Relaxed surfaces of Ca2As2O7 (P41212)

Miller indices refer to the conventional cell with roughly a = 6.9 Å, c = 12.5 Å. A slab's termination, or an adsorbate's site, needn't be the most stable one. Unless it was free, the lattice is the bulk crystal's, which may come from another functional.

A (101) slab (16 As, 16 Ca and 56 O atoms), relaxed in r2SCAN:
88
Lattice="6.9155 0 0 0 14.1314 0 0 0 27.3817" pbc="T T F"
O 2.609 2.273 7.557
O 5.357 1.283 7.797
O 3.762 8.864 8.326
As 3.902 1.737 8.462
Ca 0.623 1.408 8.585
O 4.969 12.055 8.613
O 3.184 5.245 8.768
Ca 2.866 12.309 8.894
Ca 1.074 5.387 8.98
O 0.68 12.388 9.003
O 5.791 5.631 9.122
O 1.261 7.671 9.142
O 3.154 0.506 9.404
Ca 5.789 8.086 9.521
As 2.73 8.403 9.533
O 4.517 2.994 9.603
As 4.456 4.764 9.687
As 6.198 11.786 9.666
O 0.759 3.323 9.914
O 2.15 9.934 10.268
O 6.165 10.223 10.29
O 0.439 0.699 10.67
O 3.701 7.633 10.663
O 2.938 12.223 11.127
O 5.928 12.583 11.271
O 4.412 4.884 11.358
O 1.159 5.289 11.517
As 0.967 3.486 11.564
Ca 2.647 0.273 11.728
As 6.302 0.083 11.804
O 6.496 7.681 11.765
As 2.514 10.752 11.781
O 4.858 0.865 12.066
O 2.316 2.667 12.134
As 0.545 6.58 12.624
O 3.669 9.914 12.639
O 6.709 3.087 12.662
Ca 4.221 6.728 12.71
Ca 5.965 10.018 12.674
Ca 4.448 3.095 12.846
O 1.19 10.827 12.805
O 1.949 7.254 13.215
O 0.358 14.127 13.176
O 6.38 5.856 13.646
O 2.922 13.249 13.735
O 3.815 4.978 14.206
O 5.406 11.851 14.167
Ca 0.99 1.878 14.535
O 4.648 8.278 14.577
O 3.251 1.887 14.72
Ca 2.507 9.086 14.708
O 0.212 9.19 14.743
Ca 0.763 12.376 14.672
As 4.003 12.524 14.758
O 5.774 2.306 15.248
O 1.4 4.109 15.316
As 2.844 4.891 15.578
As 5.972 8.353 15.601
O 3.038 11.424 15.617
Ca 6.104 4.7 15.654
As 4.425 1.487 15.818
O 4.617 13.816 15.864
O 0.955 0.09 16.024
O 2.47 6.522 16.111
O 6.396 6.881 16.255
O 3.897 4.274 16.712
O 0.243 11.472 16.719
O 2.707 8.881 17.092
O 5.608 9.171 17.114
O 4.217 1.65 17.468
As 0.998 0.21 17.694
As 2.74 7.318 17.716
O 1.059 1.979 17.779
As 6.188 10.702 17.849
Ca 2.331 11.018 17.861
O 6.612 4.467 17.978
O 4.719 11.433 18.24
O 2.333 13.474 18.259
O 4.138 6.716 18.378
Ca 4.532 13.718 18.402
Ca 6.323 6.796 18.488
O 6.641 13.859 18.614
Ca 4.081 3.565 18.797
O 1.511 7.05 18.769
As 0.444 3.237 18.92
O 0.304 10.24 19.055
O 1.899 3.69 19.585
O 6.067 2.7 19.824

A (201) slab (32 As, 32 Ca and 112 O atoms), relaxed in r2SCAN with the first 86 atoms held:
176
Lattice="6.9155 0 0 0 25.599 0 0 0 29.82" pbc="T T F"
O 6.572 21.564 11.988
O 3.649 24.124 12.009
O 4.402 18.704 12.144
O 1.125 24.741 12.067
O 3.003 1.732 12.238
As 5.86 11.244 12.18
O 0.454 14.465 12.22
Ca 5.897 23.91 12.322
Ca 1.018 4.683 12.42
O 1.334 19.257 12.377
As 1.055 17.523 12.611
O 3.266 4.703 12.799
O 1.409 6.925 12.913
As 2.817 7.802 13.044
O 5.507 0.482 13.067
O 5.79 5.261 13.07
Ca 6.102 7.705 13.055
As 0.641 20.728 13.079
Ca 4.272 20.805 13.14
O 2.124 9.423 13.21
O 2.513 12.01 13.193
O 5.971 10.017 13.298
O 5.582 12.603 13.281
Ca 0.814 1.222 13.351
As 4.098 1.299 13.412
As 6.275 14.225 13.447
Ca 2.644 14.322 13.435
O 2.332 16.766 13.421
O 2.049 21.545 13.423
O 4.867 15.101 13.578
O 6.724 17.324 13.692
As 4.513 4.504 13.88
O 4.791 2.77 14.113
Ca 4.476 17.343 14.071
Ca 2.44 23.716 14.168
O 0.945 3.323 14.347
O 3.912 7.561 14.271
As 2.402 10.782 14.311
O 6.461 20.295 14.253
O 4.583 22.884 14.424
O 3.114 0.463 14.503
O 0.191 23.502 14.482
O 0.344 14.371 14.814
O 3.801 19.521 15.006
O 6.572 7.83 15.317
O 3.649 10.39 15.338
O 1.125 11.008 15.396
O 0.454 0.732 15.549
O 4.402 4.97 15.473
As 5.86 23.11 15.509
O 3.003 13.597 15.567
O 1.334 5.523 15.707
Ca 5.897 10.176 15.652
Ca 1.018 16.549 15.749
As 1.055 3.789 15.94
O 3.266 16.569 16.128
O 1.409 18.791 16.242
As 0.641 6.994 16.408
O 5.507 12.348 16.396
O 5.79 17.126 16.399
Ca 6.102 19.57 16.385
As 2.817 19.667 16.373
Ca 4.272 7.071 16.469
O 2.124 21.289 16.539
O 2.513 23.875 16.522
O 5.971 21.882 16.627
O 5.582 24.469 16.61
O 2.332 3.032 16.75
Ca 0.814 13.088 16.68
As 4.098 13.164 16.741
As 6.275 0.491 16.776
Ca 2.644 0.588 16.765
O 2.049 7.811 16.753
O 4.867 1.368 16.907
O 6.724 3.59 17.021
As 4.513 16.369 17.209
Ca 4.476 3.61 17.4
O 4.791 14.636 17.443
Ca 2.44 9.982 17.498
O 6.461 6.561 17.582
O 3.912 19.427 17.6
As 2.402 22.648 17.64
O 0.945 15.189 17.676
O 4.583 9.151 17.753
O 0.191 9.768 17.811
O 3.114 12.328 17.832
O 0.776 5.321 7.749
O 4.694 25.112 7.806
Ca 2.659 24.308 7.905
O 0.493 24.729 7.943
O 3.489 22.024 8.204
O 6.513 9.089 8.506
O 0.583 2.483 8.843
As 5.997 24.866 8.798
O 2.427 15.658 8.938
O 5.161 14.551 9.214
As 1.049 5.619 9.306
Ca 1.184 18.421 9.343
O 1.297 20.693 9.406
O 1.688 7.297 9.47
O 3.296 18.64 9.494
As 2.708 21.599 9.608
As 0.757 8.777 9.661
O 2.633 0.061 9.828
O 2.124 9.791 9.768
O 5.925 18.88 9.838
Ca 5.958 21.359 9.754
Ca 4.567 9.069 9.909
As 3.741 15.146 9.856
O 5.798 23.57 9.878
As 6.395 2.25 10.042
Ca 2.604 2.39 10.022
O 1.931 23.139 10.042
O 5.991 0.527 10.064
O 4.901 3.04 10.068
O 2.316 4.773 10.137
Ca 0.428 14.881 10.075
O 6.699 5.565 10.446
As 4.515 18.264 10.536
Ca 4.492 5.236 10.833
O 4.49 16.51 10.766
O 3.813 21.19 10.796
O 6.683 8.658 11.033
Ca 2.397 11.687 10.976
O 2.999 14.092 10.979
O 0.883 16.985 11.043
As 2.4 24.534 11.019
O 4.526 10.972 11.189
O 0.2 11.736 11.218
O 0.34 2.532 11.489
O 3.845 7.691 11.678
O 0.387 0.602 18.141
O 3.798 5.761 18.331
O 3.658 22.157 18.602
O 1.068 22.92 18.631
As 5.858 9.358 18.801
O 4.341 16.907 18.777
O 6.457 19.801 18.841
Ca 5.855 22.205 18.844
O 3.226 25.234 18.787
Ca 1.034 3.057 18.987
O 0.355 12.702 19.024
O 1.032 17.382 19.054
As 1.057 15.628 19.284
O 3.241 2.728 19.374
O 5.774 3.52 19.683
Ca 3.886 19.011 19.745
O 1.444 5.253 19.752
Ca 6.061 5.903 19.798
As 2.937 6.043 19.778
O 2.533 7.766 19.756
O 5.389 10.753 19.778
O 2.341 10.322 19.942
Ca 1.109 24.823 19.911
O 6.091 8.232 19.992
O 2.467 15.013 19.982
As 0.284 18.746 19.964
Ca 2.5 12.533 20.066
O 5.581 24.101 20.052
As 6.165 12.293 20.212
As 4.215 25.115 20.159
O 6.754 15.253 20.326
O 5.146 0.997 20.35
O 4.755 13.2 20.414
As 4.507 2.674 20.514
Ca 4.641 15.472 20.477
O 1.703 19.341 20.606
O 5.885 18.234 20.882
O 4.041 5.81 20.977
As 2.54 9.026 21.022
O 3.056 24.803 21.314
O 0.031 11.868 21.616
O 3.951 9.163 21.877
Ca 6.117 9.584 21.915
O 1.237 8.78 22.014
O 4.234 2.972 22.071

A (100) slab (16 As, 16 Ca and 56 O atoms), relaxed in r2SCAN:
88
Lattice="6.9155 0 0 0 12.3236 0 0 0 30.0579" pbc="T T F"
O 6.515 10.705 7.434
O 0.616 6.818 7.927
O 2.139 11.686 8.474
As 0.755 10.711 8.629
O 1.662 9.221 8.847
Ca 4.601 11.147 8.768
As 0.97 7.629 9.271
Ca 2.24 1.396 9.385
O 0.127 1.536 9.481
O 4.443 0.966 9.593
O 0.57 4.439 9.721
O 6.699 10.989 9.987
O 2.238 7.069 10.318
O 6.662 7.986 10.403
As 5.774 1.467 10.509
O 4.868 5.505 10.578
As 6.291 4.636 10.841
Ca 4.44 7.762 10.832
Ca 2.569 4.829 10.932
O 3.912 10.229 10.855
O 5.511 3.072 11.206
O 2.544 2.565 11.314
O 2.254 0.064 11.806
O 5.862 0.57 11.918
As 2.906 10.743 12.135
O 0.216 5.233 12.203
Ca 6.184 10.613 12.167
O 1.5 9.877 12.29
Ca 0.995 7.574 12.468
As 2.414 1.623 12.681
O 3.258 7.629 12.895
O 5.763 8.268 12.998
O 2.995 4.677 13.155
O 3.959 10.833 13.413
O 1.095 2.094 13.616
O 3.616 1.495 13.812
As 4.5 7.764 13.997
Ca 5.87 1.367 14.085
O 5.478 3.668 14.303
Ca 0.764 4.468 14.343
As 4.08 4.563 14.414
O 6.556 11.346 14.369
O 4.771 6.169 14.714
O 0.902 6.737 14.678
O 1.314 9.236 15.344
O 4.36 8.667 15.38
As 0.622 10.842 15.643
O 3.098 4.058 15.689
Ca 4.221 10.936 15.715
O 2.021 11.736 15.755
Ca 2.412 1.714 15.972
As 1.042 7.641 16.061
O 0.158 1.586 16.246
O 4.553 0.987 16.442
O 0.501 4.571 16.645
O 6.453 10.727 16.903
O 2.305 7.136 17.06
O 6.716 7.775 17.163
As 5.872 1.458 17.377
Ca 4.453 7.831 17.59
O 4.957 5.528 17.768
As 6.363 4.661 17.923
Ca 2.726 4.791 17.891
O 3.674 10.171 17.855
O 2.404 2.511 18.14
O 5.712 3.017 18.252
O 6.001 0.516 18.744
O 2.054 0.009 18.852
Ca 6.027 10.575 19.126
O 0.454 5.176 19.203
Ca 0.982 7.643 19.226
As 2.833 10.768 19.217
As 2.316 1.614 19.548
O 1.41 9.899 19.48
O 3.204 7.418 19.655
O 5.696 8.335 19.74
O 3.242 4.416 20.071
O 4.028 10.966 20.337
O 0.985 2.115 20.465
O 3.585 1.545 20.577
Ca 5.698 1.685 20.672
As 4.428 7.775 20.787
O 5.12 6.184 21.211
Ca 1.143 4.258 21.29
As 4.212 4.694 21.429
O 5.597 3.718 21.584
O 4.074 8.586 22.131
O 3.057 4.7 22.624

A (102) slab (24 As, 24 Ca and 84 O atoms), relaxed in r2SCAN with the first 68 atoms held:
132
Lattice="6.9155 0 0 0 18.5248 0 0 0 30.6584" pbc="T T F"
O 6.461 1.845 11.98
O 2.049 3.344 11.956
O 0.945 14.223 12.111
O 5.79 16.543 12.08
O 3.801 0.787 12.198
O 3.649 6.279 12.155
Ca 5.897 5.93 12.304
As 4.513 15.469 12.354
O 1.125 6.768 12.537
As 6.275 10.528 12.63
Ca 2.644 10.616 12.672
O 1.409 18.03 12.845
O 4.867 11.196 13.213
Ca 6.102 0.085 13.385
As 2.817 0.173 13.428
O 4.583 3.933 13.521
As 1.055 13.757 13.704
Ca 2.44 4.771 13.754
O 0.191 4.422 13.903
O 0.344 9.914 13.86
O 4.402 15.003 13.947
O 2.332 12.683 13.978
O 5.507 7.357 14.102
O 3.003 8.857 14.077
O 3.912 17.833 14.332
O 2.124 1.449 14.442
O 1.334 15.343 14.442
O 6.724 13.006 14.507
As 5.86 3.538 14.556
Ca 0.814 7.827 14.74
O 5.971 1.902 14.836
As 4.098 7.86 14.832
Ca 4.476 12.818 14.837
O 3.114 6.567 15.301
O 6.572 17.496 15.358
O 2.513 3.637 15.822
Ca 1.018 11.245 15.821
As 0.641 16.203 15.826
Ca 4.272 16.236 15.918
As 2.402 2 16.102
O 5.582 4.089 16.216
O 4.791 8.72 16.216
O 3.266 11.057 16.151
O 0.454 6.229 16.326
O 6.461 15.206 16.581
O 2.049 16.706 16.556
O 0.945 9.06 16.711
O 5.79 11.38 16.681
O 3.649 1.116 16.756
O 3.801 14.149 16.798
Ca 5.897 0.767 16.904
As 4.513 10.306 16.954
O 1.125 1.605 17.138
As 6.275 5.365 17.23
Ca 2.644 5.453 17.273
O 1.409 12.867 17.446
O 4.867 6.033 17.813
Ca 6.102 13.447 17.986
As 2.817 13.535 18.029
O 4.583 17.295 18.121
As 1.055 8.594 18.305
Ca 2.44 18.133 18.354
O 0.344 4.751 18.461
O 4.402 9.84 18.548
O 0.191 17.783 18.503
O 2.332 7.519 18.578
O 5.507 2.194 18.702
O 3.003 3.693 18.678
O 0.626 0.589 7.499
O 4.043 6.058 7.753
O 1.413 4.914 8.227
Ca 6.09 5.297 8.735
As 2.905 5.391 8.759
O 4.795 9.158 8.976
As 0.862 0.365 9.075
O 0.526 9.571 9.35
Ca 2.724 9.587 9.286
O 5.358 12.97 9.288
O 2.642 14.069 9.523
O 2.207 18.011 9.64
O 3.845 4.332 9.695
O 1.176 2.02 9.778
O 2.337 6.798 9.813
As 6.101 8.756 9.89
O 6.523 18.138 9.961
O 6.23 7.094 10.129
As 3.914 13.148 10.093
Ca 0.632 12.902 10.171
Ca 4.312 17.868 10.337
O 3.133 11.682 10.513
O 6.518 4.141 10.763
As 0.631 2.852 11.194
Ca 1.074 16.505 11.198
Ca 4.274 2.968 11.409
O 2.568 8.818 11.36
As 2.41 7.166 11.508
O 5.747 9.225 11.599
O 4.629 13.901 11.587
O 3.268 16.278 11.6
O 0.442 11.459 11.773
O 3.9 12.604 18.885
O 6.725 7.785 19.058
O 1.171 10.161 19.072
O 2.29 14.838 19.06
Ca 0.816 2.57 19.249
As 5.867 16.897 19.15
O 6.026 15.244 19.298
As 4.089 2.687 19.464
Ca 4.532 7.557 19.461
O 3.06 1.397 19.895
O 6.591 12.381 20.145
Ca 0.854 6.195 20.321
Ca 4.09 11.161 20.487
O 2.772 16.969 20.529
As 0.456 10.915 20.566
O 3.066 5.925 20.697
As 2.643 15.306 20.768
O 5.795 17.265 20.845
O 4.634 3.518 20.88
O 0.387 1.206 20.964
O 5.665 6.052 21.019
O 6.1 9.994 21.136
O 3.984 14.492 21.309
O 1.9 11.093 21.37
Ca 6.182 14.476 21.373
As 4.32 5.173 21.583
O 1.337 14.905 21.683
As 6.363 0.147 21.9
Ca 2.632 0.241 21.923
O 4.87 0.624 22.431
O 0.585 18.004 22.905
O 4.084 4.949 23.16
